Relaxed structures from a DFT study of a Ge dangling bond (backed by two Ge and one O) near the interface of GeO2 on Ge(001)

They can include metastable forms and reference structures, such as a clean host or a free molecule. Learned potentials proposed many of the starting structures, and made any amorphous part.

A reaction's end (Ge124H6O63, charge +1, net moment 1 μB), relaxed in r2SCAN:
193
Lattice="11.3532 0 0 0 11.3532 0 0.4811 -0.3806 28.5721" pbc="T T T"
O 4.996 4.838 0.103
H 4.35 9.279 0.056
O 5.78 0.564 0.593
O 3.153 2.832 0.818
O 8.571 8.233 0.781
H 11.133 5.431 1.008
Ge 7.204 1.369 1.311
Ge 2.027 7.439 1.279
Ge 9.756 9.476 1.3
Ge 1.963 1.655 1.436
Ge 4.274 4.033 1.506
Ge 10.172 4.363 1.523
Ge 3.858 9.172 1.48
Ge 7.444 7.115 1.649
Ge 0.19 8.402 2.645
Ge 8.6 11.193 2.641
Ge 0.173 2.757 2.747
Ge 2.939 5.64 2.74
Ge 3.048 11.184 2.697
Ge 5.91 2.795 2.823
Ge 5.73 8.36 2.85
Ge 8.736 5.602 3.018
Ge 4.484 1.262 4.148
Ge 10.064 1.27 4.079
Ge 1.517 9.885 4.139
Ge 1.544 4.206 4.182
Ge 7.182 9.866 4.16
Ge 7.254 4.176 4.308
Ge 4.391 6.914 4.269
Ge 10.211 7.054 4.255
Ge 3.013 2.734 5.517
Ge 8.702 2.697 5.591
Ge 2.955 8.43 5.57
Ge 8.673 8.466 5.556
Ge 0.107 11.264 5.579
Ge 5.849 11.262 5.648
Ge 0.195 5.592 5.674
Ge 5.808 5.553 5.704
Ge 1.565 1.344 6.954
Ge 7.279 1.317 7.047
Ge 10.097 4.148 7.02
Ge 7.267 7.038 6.998
Ge 4.396 9.83 7.006
Ge 10.06 9.857 7.031
Ge 4.383 4.111 7.051
Ge 1.599 7.015 7.064
Ge 2.972 -0.079 8.381
Ge 0.179 2.744 8.425
Ge 5.831 2.719 8.443
Ge 8.666 5.596 8.398
Ge 5.838 8.429 8.43
Ge 11.489 8.424 8.434
Ge 8.672 -0.09 8.482
Ge 3.002 5.575 8.471
Ge 4.386 1.307 9.837
Ge 7.243 4.19 9.808
Ge 10.066 6.998 9.85
Ge 1.58 9.854 9.814
Ge 10.123 1.334 9.864
Ge 1.57 4.154 9.882
Ge 4.444 7.002 9.867
Ge 7.232 9.843 9.886
Ge 8.677 2.799 11.203
Ge 3.015 8.463 11.236
Ge 0.189 -0.112 11.263
Ge 5.767 -0.102 11.277
Ge 3.008 2.728 11.291
Ge 5.845 5.561 11.278
Ge 11.488 5.586 11.266
Ge 8.657 8.412 11.29
Ge 7.207 1.405 12.56
Ge 1.585 7.041 12.613
Ge 1.615 1.277 12.713
Ge 4.42 4.157 12.72
Ge 10.049 4.189 12.689
Ge 7.22 6.992 12.709
Ge 10.121 9.834 12.675
Ge 4.373 9.853 12.765
Ge 8.618 -0.018 13.894
Ge 11.473 2.686 14.013
Ge 2.996 5.653 14.048
Ge 5.885 2.761 14.133
Ge 8.668 5.625 14.146
Ge 5.771 8.379 14.136
Ge 11.587 8.412 14.11
Ge 2.955 -0.12 14.285
Ge 1.407 4.307 15.315
Ge 7.327 9.842 15.301
Ge 10.049 1.262 15.394
Ge 10.179 6.992 15.541
Ge 4.651 1.164 15.585
Ge 7.284 4.19 15.581
Ge 4.279 7.035 15.627
Ge 1.542 9.768 15.749
H 2.449 3.281 16.046
Ge 9.173 8.949 16.568
Ge 10.884 10.776 16.743
Ge 8.962 2.907 16.816
Ge 5.676 5.499 16.891
Ge 6.063 11.042 16.941
Ge 11.345 5.382 17.052
Ge 3.702 2.816 17.156
O 10.105 4.152 17.329
Ge 2.922 8.357 17.293
O 4.472 4.33 17.557
H 6.919 0.572 17.846
O 6.393 6.457 18.198
O 8.42 8.785 18.179
O 8.453 2.168 18.344
O 10.815 0.146 18.377
Ge 4.66 9.695 18.424
O 2.626 2.42 18.464
O 2.046 7.296 18.508
O 3.957 -0.256 19.256
O 10.664 7.361 19.318
O 6.717 3.891 19.575
O 1.108 9.619 19.557
Ge 9.214 8.323 19.664
O 5.494 8.74 19.673
Ge 8.237 3.023 19.848
Ge 6.35 7.219 19.781
Ge 0.947 7.887 19.764
Ge 11.123 10.708 19.9
Ge 2.62 2.949 20.148
O 9.624 4.015 20.187
O 3.848 4.164 20.338
O 1.092 3.723 20.394
O 7.958 7.438 20.468
O 9.777 9.751 20.514
Ge 5.513 4.404 20.765
Ge 3.986 0.216 20.933
O 11.618 0.592 20.985
O 5.628 6.133 20.958
O 2.875 1.545 21.136
O 8.05 1.906 21.17
O 5.614 0.716 21.31
Ge 10.959 3.861 21.308
O 1.247 7.531 21.446
O 3.523 10.192 21.88
Ge 6.587 1.904 22.136
O 10.919 5.372 22.127
O 5.904 3.522 22.22
O 10.708 2.663 22.534
Ge 11.277 1.019 22.645
O 5.706 8.399 22.582
Ge 0.442 6.704 22.787
O 10.067 -0.061 23.226
Ge 4.441 9.481 23.183
O 3.389 2.853 23.608
O 10.463 7.547 23.598
O 1.308 0.942 23.707
O 7.725 6.421 23.71
O 7.007 1.509 23.759
Ge 6.137 7.174 23.791
O 1.732 6.241 23.876
H 3.925 3.535 24.032
O 4.694 6.137 23.973
O 3.238 8.62 24.107
O 5.038 10.834 24.117
Ge 2.1 2.223 24.602
Ge 9.258 6.729 24.613
Ge 3.205 6.931 24.557
O 7.934 10.336 24.629
Ge 6.573 0.081 24.66
Ge 9.54 -0.301 24.886
O 0.962 3.517 24.864
O 10.057 5.251 25.107
O 6.045 8.25 25.184
O 10.493 9.759 25.545
H 9.532 0.964 25.718
O 2.817 1.52 26.031
Ge 11.243 4.301 25.981
O 8.753 7.636 26.037
O 6.416 0.666 26.299
O 3.1 6.703 26.288
Ge 7.11 8.021 26.54
O 1.706 10.184 26.471
O 10.377 3.004 26.793
O 0.46 7.717 26.903
Ge 11.535 9.437 26.881
Ge 2.657 0.147 27.083
O 0.882 5.088 27.2
O 6.397 6.61 27.273
Ge 1.742 6.62 27.422
O 6.922 9.457 27.52
O 4.196 10.76 27.47
O 8.112 4.352 27.646
Ge 5.935 10.93 27.567
Ge 9.346 3.224 28.207
Ge 6.944 5.413 28.433
O 10.81 9.916 28.406
O 1.772 0.646 28.507
O 8.593 1.651 28.51

A reaction's end (Ge124H6O63, charge +1, net moment 1 μB), relaxed in r2SCAN:
193
Lattice="11.3532 0 0 0 11.3532 0 0.4811 -0.3806 28.5721" pbc="T T T"
O 5.01 4.825 0.106
H 4.362 9.271 0.051
O 5.792 0.561 0.584
O 3.163 2.825 0.825
O 8.578 8.227 0.788
H 11.153 5.423 1.016
Ge 7.212 1.366 1.298
Ge 2.03 7.43 1.266
Ge 9.762 9.472 1.298
Ge 1.968 1.646 1.43
Ge 4.283 4.026 1.506
Ge 10.182 4.355 1.514
Ge 3.866 9.16 1.473
Ge 7.452 7.104 1.646
Ge 0.199 8.392 2.648
Ge 8.607 11.19 2.645
Ge 0.178 2.748 2.749
Ge 2.942 5.637 2.742
Ge 3.058 11.171 2.695
Ge 5.92 2.783 2.828
Ge 5.737 8.352 2.852
Ge 8.746 5.589 3.016
Ge 4.492 1.25 4.145
Ge 10.074 1.259 4.081
Ge 1.526 9.875 4.137
Ge 1.554 4.194 4.181
Ge 7.19 9.858 4.158
Ge 7.264 4.165 4.308
Ge 4.4 6.904 4.269
Ge 10.219 7.042 4.252
Ge 3.024 2.722 5.531
Ge 8.713 2.685 5.602
Ge 2.963 8.419 5.579
Ge 8.68 8.454 5.567
Ge 0.117 11.251 5.587
Ge 5.816 5.542 5.711
Ge 0.206 5.583 5.683
Ge 5.856 11.25 5.658
Ge 1.572 1.328 6.961
Ge 10.109 4.135 7.024
Ge 7.275 7.022 7.005
Ge 4.404 9.817 7.011
Ge 10.07 9.843 7.036
Ge 7.288 1.305 7.053
Ge 4.399 4.098 7.061
Ge 1.611 7.002 7.069
Ge 2.98 -0.095 8.4
Ge 0.186 2.728 8.444
Ge 8.675 5.579 8.415
Ge 5.844 8.414 8.445
Ge 8.682 -0.105 8.499
Ge 5.85 2.709 8.469
Ge 3.013 5.56 8.488
Ge 0.147 8.41 8.453
Ge 4.395 1.295 9.847
Ge 7.266 4.175 9.837
Ge 1.591 9.834 9.831
Ge 10.129 1.317 9.881
Ge 1.581 4.136 9.893
Ge 4.452 6.987 9.88
Ge 10.077 6.978 9.86
Ge 7.241 9.827 9.894
Ge 0.199 -0.127 11.286
Ge 5.777 -0.117 11.293
Ge 3.018 2.714 11.315
Ge 8.704 2.787 11.255
Ge 5.854 5.551 11.304
Ge 11.498 5.566 11.29
Ge 3.02 8.436 11.27
Ge 8.666 8.391 11.308
Ge 7.205 1.391 12.578
Ge 1.591 7.007 12.642
Ge 1.629 1.25 12.725
Ge 4.428 4.151 12.738
Ge 10.104 4.159 12.745
Ge 7.238 6.972 12.73
Ge 10.136 9.803 12.685
Ge 4.384 9.834 12.774
Ge 8.628 -0.04 13.897
Ge 11.571 2.685 14.097
Ge 2.971 5.601 14.098
Ge 11.589 8.382 14.142
Ge 5.856 2.72 14.159
Ge 8.683 5.602 14.174
Ge 5.783 8.366 14.163
Ge 2.994 -0.119 14.292
Ge 7.314 9.86 15.322
Ge 10.065 1.243 15.374
Ge 1.628 4.12 15.497
Ge 7.262 4.17 15.572
Ge 4.27 7.023 15.628
Ge 10.182 6.964 15.575
Ge 4.526 1.263 15.663
Ge 1.559 9.773 15.74
Ge 9.165 8.944 16.59
Ge 10.888 10.768 16.741
Ge 8.946 2.876 16.796
Ge 3.333 3.036 16.934
Ge 11.358 5.263 16.912
Ge 5.643 5.463 16.902
Ge 6.032 11.127 16.915
O 10.112 4.079 17.315
Ge 2.954 8.399 17.306
O 4.491 4.256 17.529
H 6.925 0.624 17.816
O 6.376 6.452 18.185
O 8.405 8.822 18.196
O 8.457 2.153 18.338
H 0.591 5.622 18.256
O 10.797 0.162 18.359
O 2.515 2.471 18.395
Ge 4.711 9.724 18.408
O 2.097 7.425 18.589
O 3.962 11.093 19.246
O 10.685 7.493 19.34
O 6.75 3.915 19.561
Ge 9.204 8.391 19.69
O 5.519 8.749 19.659
O 1.11 9.74 19.67
Ge 8.251 3.023 19.835
Ge 6.361 7.22 19.767
Ge 0.963 8.003 19.813
Ge 11.079 10.791 19.919
Ge 2.61 2.961 20.073
O 9.647 4.004 20.17
O 3.857 4.159 20.287
O 1.129 3.776 20.469
O 7.966 7.453 20.465
O 9.723 9.842 20.53
Ge 5.514 4.405 20.726
Ge 3.974 0.231 20.913
O 5.635 6.134 20.945
O 11.5 0.735 20.966
O 2.857 1.554 21.07
O 8.048 1.912 21.163
O 5.604 0.705 21.327
Ge 10.964 3.9 21.313
O 1.255 7.596 21.486
O 3.507 10.218 21.881
Ge 6.578 1.913 22.118
O 10.886 5.439 22.087
O 5.89 3.526 22.191
O 10.696 2.753 22.594
O 5.693 8.411 22.578
Ge 11.231 1.095 22.655
Ge 0.428 6.737 22.786
O 10.041 -0.008 23.239
Ge 4.425 9.496 23.172
O 3.409 2.819 23.594
O 10.452 7.572 23.615
O 1.278 0.967 23.696
O 6.992 1.521 23.749
O 7.712 6.426 23.708
Ge 6.121 7.179 23.777
O 1.705 6.254 23.886
H 3.932 3.527 23.991
O 4.678 6.143 23.964
O 3.226 8.628 24.1
O 5.022 10.829 24.137
Ge 3.19 6.939 24.543
Ge 6.559 0.093 24.648
Ge 2.107 2.225 24.586
Ge 9.246 6.733 24.606
O 7.922 10.347 24.634
Ge 9.521 -0.279 24.893
O 1.009 3.548 24.878
O 10.054 5.254 25.096
O 6.031 8.242 25.182
O 10.485 9.784 25.547
H 9.503 0.972 25.745
O 2.812 1.509 26.018
Ge 11.247 4.311 25.965
O 8.744 7.631 26.039
O 6.408 0.675 26.294
O 3.087 6.715 26.279
Ge 7.1 8.019 26.53
O 1.712 10.168 26.483
O 10.387 3.005 26.776
O 11.793 7.724 26.917
Ge 11.526 9.445 26.878
Ge 2.657 0.144 27.075
O 0.86 5.101 27.207
O 6.39 6.613 27.284
Ge 1.731 6.627 27.408
O 6.914 9.455 27.515
O 4.194 10.767 27.492
O 8.122 4.352 27.638
Ge 5.935 10.932 27.555
Ge 9.36 3.224 28.19
Ge 6.952 5.41 28.425
O 10.806 9.922 28.41
O 1.774 0.651 28.501
O 8.606 1.652 28.505

A reaction's end (Ge124H6O63, charge +1, net moment 1 μB), relaxed in r2SCAN:
193
Lattice="11.3532 0 0 0 11.3532 0 0.4811 -0.3806 28.5721" pbc="T T T"
O 5.003 4.826 0.101
H 4.357 9.268 0.05
O 5.786 0.557 0.589
O 3.153 2.831 0.82
O 8.568 8.233 0.785
H 11.135 5.433 1.01
Ge 7.204 1.371 1.3
Ge 2.023 7.436 1.267
Ge 9.753 9.477 1.295
Ge 1.957 1.654 1.426
Ge 4.274 4.032 1.502
Ge 10.169 4.364 1.514
Ge 3.857 9.167 1.472
Ge 7.442 7.111 1.644
Ge 0.19 8.399 2.646
Ge 8.6 11.197 2.643
Ge 0.167 2.758 2.745
Ge 2.934 5.644 2.74
Ge 3.047 11.18 2.691
Ge 5.909 2.791 2.826
Ge 5.727 8.36 2.85
Ge 8.734 5.598 3.017
Ge 4.479 1.26 4.142
Ge 10.062 1.271 4.078
Ge 1.513 9.886 4.133
Ge 1.54 4.206 4.176
Ge 7.179 9.868 4.155
Ge 7.25 4.175 4.307
Ge 4.389 6.913 4.267
Ge 10.207 7.053 4.25
Ge 3.009 2.734 5.524
Ge 8.7 2.696 5.6
Ge 2.95 8.43 5.575
Ge 8.668 8.466 5.564
Ge 0.104 11.263 5.583
Ge 0.195 5.596 5.68
Ge 5.803 5.553 5.709
Ge 5.844 11.26 5.654
Ge 1.558 1.345 6.955
Ge 10.094 4.151 7.018
Ge 7.262 7.036 7.001
Ge 4.39 9.829 7.006
Ge 10.056 9.859 7.034
Ge 7.273 1.316 7.051
Ge 4.379 4.112 7.055
Ge 1.597 7.018 7.069
Ge 2.966 -0.079 8.391
Ge 0.172 2.745 8.437
Ge 8.661 5.594 8.41
Ge 5.831 8.427 8.441
Ge 8.67 -0.09 8.499
Ge 5.827 2.721 8.459
Ge 3 5.576 8.488
Ge 11.485 8.429 8.451
Ge 4.375 1.308 9.842
Ge 7.24 4.19 9.821
Ge 1.576 9.86 9.825
Ge 10.118 1.337 9.877
Ge 1.56 4.157 9.889
Ge 4.442 7.002 9.883
Ge 10.063 6.995 9.856
Ge 7.226 9.839 9.892
Ge 8.677 2.806 11.231
Ge 0.19 -0.102 11.291
Ge 5.761 -0.102 11.287
Ge 2.994 2.728 11.306
Ge 5.847 5.562 11.309
Ge 11.481 5.587 11.29
Ge 8.649 8.404 11.307
Ge 3.005 8.46 11.256
Ge 7.194 1.404 12.567
Ge 1.578 7.043 12.633
Ge 1.604 1.295 12.742
Ge 4.396 4.163 12.727
Ge 10.048 4.191 12.721
Ge 7.237 6.975 12.744
Ge 10.125 9.821 12.676
Ge 4.368 9.852 12.771
Ge 8.616 -0.031 13.889
Ge 11.51 2.743 14.076
Ge 5.858 2.759 14.135
Ge 2.942 5.616 14.082
Ge 11.547 8.381 14.141
Ge 8.719 5.654 14.217
Ge 5.766 8.368 14.152
Ge 2.961 -0.111 14.297
Ge 7.354 9.807 15.297
Ge 10.049 1.256 15.363
Ge 1.296 4.431 15.458
Ge 4.646 1.169 15.609
Ge 7.266 4.182 15.555
Ge 4.253 7.025 15.623
Ge 10.323 6.877 15.669
Ge 1.533 9.775 15.725
H 2.464 3.344 16.03
Ge 9.21 8.881 16.555
Ge 10.869 10.771 16.724
Ge 8.901 2.85 16.802
Ge 5.668 5.49 16.892
Ge 6.096 11.036 16.923
Ge 3.634 2.842 17.122
O 9.981 4.141 17.25
Ge 2.918 8.392 17.29
Ge 11.348 5.275 17.524
O 4.487 4.308 17.558
H 6.947 0.563 17.835
O 6.393 6.45 18.198
O 8.412 8.824 18.161
O 10.834 0.18 18.342
O 8.428 2.113 18.351
Ge 4.682 9.706 18.399
O 2.569 2.464 18.455
O 2.049 7.407 18.559
O 3.993 -0.239 19.234
O 10.657 7.489 19.378
O 6.777 3.911 19.588
Ge 9.184 8.421 19.673
O 5.478 8.737 19.662
O 1.104 9.727 19.677
Ge 8.272 3.001 19.841
Ge 6.352 7.227 19.773
Ge 0.948 7.989 19.811
Ge 11.085 10.8 19.901
Ge 2.639 2.949 20.148
O 9.702 3.952 20.137
O 3.898 4.132 20.321
O 1.158 3.762 20.515
O 7.95 7.496 20.469
O 9.706 9.879 20.498
Ge 5.552 4.405 20.761
Ge 4.007 0.216 20.913
O 11.508 0.736 20.962
O 5.65 6.134 20.96
O 2.872 1.522 21.111
O 8.081 1.917 21.193
O 5.63 0.724 21.313
Ge 10.975 3.88 21.335
O 1.26 7.57 21.478
O 3.541 10.192 21.859
Ge 6.605 1.91 22.137
O 10.878 5.424 22.091
O 5.928 3.529 22.226
O 10.696 2.735 22.611
O 5.707 8.395 22.578
Ge 11.234 1.075 22.656
Ge 0.428 6.725 22.784
O 10.046 -0.031 23.233
Ge 4.439 9.478 23.169
O 3.4 2.829 23.589
O 10.454 7.563 23.612
O 1.282 0.955 23.697
O 7.717 6.411 23.714
O 7.01 1.505 23.764
Ge 6.128 7.165 23.781
O 1.708 6.243 23.881
H 3.923 3.531 23.995
O 4.681 6.132 23.965
O 3.231 8.618 24.091
O 5.031 10.823 24.12
Ge 3.191 6.93 24.542
Ge 2.106 2.218 24.585
Ge 9.251 6.726 24.61
O 7.927 10.33 24.639
Ge 6.565 0.076 24.655
Ge 9.527 -0.294 24.891
O 1.005 3.536 24.882
O 10.062 5.249 25.098
O 6.034 8.237 25.179
O 10.492 9.769 25.542
H 9.512 0.961 25.738
O 2.824 1.5 26.008
Ge 11.249 4.304 25.972
O 8.746 7.626 26.04
O 6.405 0.662 26.297
O 3.088 6.712 26.277
Ge 7.101 8.015 26.531
O 1.712 10.165 26.483
O 10.383 3.002 26.781
O 11.794 7.717 26.916
Ge 11.528 9.438 26.879
Ge 2.656 0.142 27.074
O 0.867 5.094 27.208
O 6.386 6.609 27.278
Ge 1.734 6.623 27.411
O 6.913 9.45 27.517
O 4.19 10.761 27.492
O 8.116 4.355 27.634
Ge 5.931 10.924 27.563
Ge 9.351 3.226 28.192
Ge 6.946 5.41 28.425
O 10.802 9.921 28.404
O 1.768 0.658 28.493
O 8.593 1.655 28.503

A reaction's end (Ge124H6O63, charge +1, net moment 1 μB), relaxed in HSE06:
193
Lattice="11.3532 0 0 0 11.3532 0 0.4811 -0.3806 28.5721" pbc="T T T"
O 5.005 4.848 0.143
H 4.335 9.296 0.066
O 5.806 0.545 0.576
O 8.58 8.241 0.821
O 3.157 2.832 0.862
H 11.165 5.431 1.033
Ge 7.204 1.355 1.312
Ge 2.025 7.425 1.279
Ge 9.766 9.479 1.321
Ge 1.965 1.652 1.447
Ge 4.278 4.032 1.527
Ge 10.186 4.364 1.524
Ge 3.855 9.164 1.494
Ge 7.452 7.113 1.652
Ge 0.196 8.39 2.661
Ge 3.047 11.175 2.714
Ge 8.602 11.191 2.663
Ge 0.172 2.751 2.76
Ge 5.913 2.777 2.836
Ge 2.936 5.641 2.759
Ge 5.733 8.353 2.861
Ge 8.741 5.592 3.024
Ge 10.069 1.262 4.09
Ge 1.518 9.874 4.148
Ge 4.485 1.25 4.157
Ge 1.547 4.196 4.191
Ge 7.183 9.858 4.169
Ge 7.259 4.163 4.312
Ge 4.396 6.907 4.278
Ge 10.215 7.042 4.262
Ge 3.019 2.724 5.537
Ge 8.709 2.686 5.607
Ge 2.958 8.422 5.585
Ge 8.675 8.455 5.572
Ge 0.11 11.252 5.595
Ge 5.812 5.541 5.714
Ge 0.2 5.584 5.691
Ge 5.851 11.251 5.667
Ge 1.568 1.33 6.963
Ge 10.103 4.136 7.029
Ge 7.271 7.022 7.006
Ge 4.399 9.818 7.016
Ge 10.063 9.844 7.041
Ge 7.284 1.307 7.056
Ge 4.394 4.099 7.064
Ge 1.607 7.004 7.073
Ge 2.975 -0.092 8.402
Ge 0.182 2.728 8.445
Ge 8.671 5.582 8.416
Ge 5.841 8.414 8.445
Ge 8.676 -0.103 8.502
Ge 5.845 2.711 8.471
Ge 3.009 5.561 8.489
Ge 0.141 8.412 8.455
Ge 4.39 1.297 9.846
Ge 7.261 4.178 9.836
Ge 1.586 9.836 9.829
Ge 10.125 1.319 9.88
Ge 1.577 4.137 9.891
Ge 4.448 6.988 9.877
Ge 10.072 6.981 9.86
Ge 7.236 9.828 9.893
Ge 0.194 -0.126 11.284
Ge 5.772 -0.117 11.29
Ge 3.013 2.716 11.314
Ge 8.7 2.79 11.251
Ge 5.848 5.552 11.301
Ge 11.494 5.567 11.287
Ge 3.018 8.438 11.264
Ge 8.662 8.394 11.307
Ge 7.201 1.392 12.569
Ge 1.589 7.008 12.633
Ge 1.625 1.25 12.72
Ge 4.423 4.153 12.734
Ge 10.102 4.161 12.739
Ge 7.232 6.975 12.724
Ge 10.132 9.806 12.684
Ge 4.378 9.835 12.768
Ge 8.624 -0.035 13.893
Ge 5.851 2.718 14.146
Ge 11.568 2.688 14.09
Ge 2.966 5.605 14.093
Ge 11.59 8.385 14.13
Ge 8.678 5.604 14.162
Ge 5.778 8.368 14.155
Ge 2.988 -0.119 14.284
Ge 7.306 9.866 15.313
Ge 10.06 1.251 15.368
Ge 1.623 4.123 15.49
Ge 4.519 1.264 15.648
Ge 7.256 4.169 15.554
Ge 4.268 7.029 15.62
Ge 10.179 6.968 15.554
Ge 1.555 9.772 15.728
Ge 9.167 8.951 16.566
Ge 10.888 10.773 16.727
Ge 8.938 2.884 16.787
Ge 6.022 -0.221 16.909
Ge 3.331 3.035 16.917
Ge 11.347 5.269 16.895
Ge 5.641 5.46 16.882
O 10.092 4.099 17.285
Ge 2.95 8.401 17.294
O 4.495 4.249 17.488
H 6.913 0.635 17.806
H 0.585 5.631 18.235
O 6.385 6.428 18.166
O 8.423 8.812 18.171
O 8.448 2.165 18.325
O 10.819 0.143 18.35
O 2.536 2.463 18.382
Ge 4.704 9.724 18.401
O 2.089 7.421 18.563
O 10.684 7.486 19.327
O 3.972 11.075 19.265
O 6.759 3.915 19.567
O 5.525 8.727 19.612
Ge 6.367 7.207 19.736
Ge 9.207 8.385 19.666
O 1.107 9.712 19.656
Ge 8.253 3.02 19.828
Ge 0.961 7.982 19.794
Ge 11.093 10.774 19.907
Ge 2.622 2.955 20.055
O 9.656 3.98 20.168
O 3.868 4.147 20.262
O 1.131 3.745 20.445
O 7.966 7.451 20.43
O 9.729 9.834 20.497
Ge 5.515 4.405 20.713
Ge 3.988 0.228 20.923
O 5.636 6.131 20.911
O 11.543 0.686 20.972
O 2.891 1.564 21.06
O 8.038 1.915 21.153
O 5.608 0.71 21.34
Ge 10.977 3.877 21.299
O 1.235 7.57 21.462
O 3.526 10.23 21.904
Ge 6.581 1.921 22.116
O 10.918 5.4 22.094
O 5.89 3.527 22.172
Ge 11.276 1.073 22.65
O 10.714 2.715 22.561
O 5.684 8.398 22.585
Ge 0.427 6.722 22.775
Ge 4.438 9.495 23.188
O 10.115 -0.041 23.256
O 3.414 2.876 23.636
O 10.444 7.535 23.603
O 1.323 0.996 23.685
O 6.984 1.54 23.747
O 7.702 6.413 23.702
Ge 6.116 7.164 23.771
O 1.712 6.273 23.87
H 3.93 3.581 24.036
O 4.671 6.141 23.969
O 3.248 8.627 24.117
O 5.057 10.817 24.143
Ge 3.189 6.94 24.546
Ge 6.577 0.113 24.649
Ge 2.116 2.249 24.602
Ge 9.234 6.713 24.596
O 7.941 10.382 24.618
Ge 9.546 -0.28 24.893
O 0.987 3.537 24.902
O 10.04 5.247 25.112
O 6.037 8.22 25.172
O 10.459 9.782 25.607
H 9.538 0.989 25.72
O 2.807 1.531 26.034
Ge 11.231 4.309 25.979
O 8.726 7.614 26.018
O 6.42 0.668 26.297
O 3.07 6.701 26.275
Ge 7.094 8.007 26.523
O 1.69 10.219 26.48
O 10.374 3.015 26.798
Ge 11.534 9.464 26.908
O 0.473 7.755 26.964
Ge 2.662 0.164 27.082
O 0.837 5.118 27.208
O 6.398 6.609 27.29
Ge 1.733 6.622 27.419
O 6.889 9.444 27.493
O 4.196 10.782 27.479
Ge 5.935 10.928 27.551
O 8.104 4.334 27.68
Ge 9.355 3.222 28.212
Ge 6.946 5.413 28.436
O 10.835 9.926 28.448
O 1.794 0.659 28.514
O 8.624 1.653 28.552
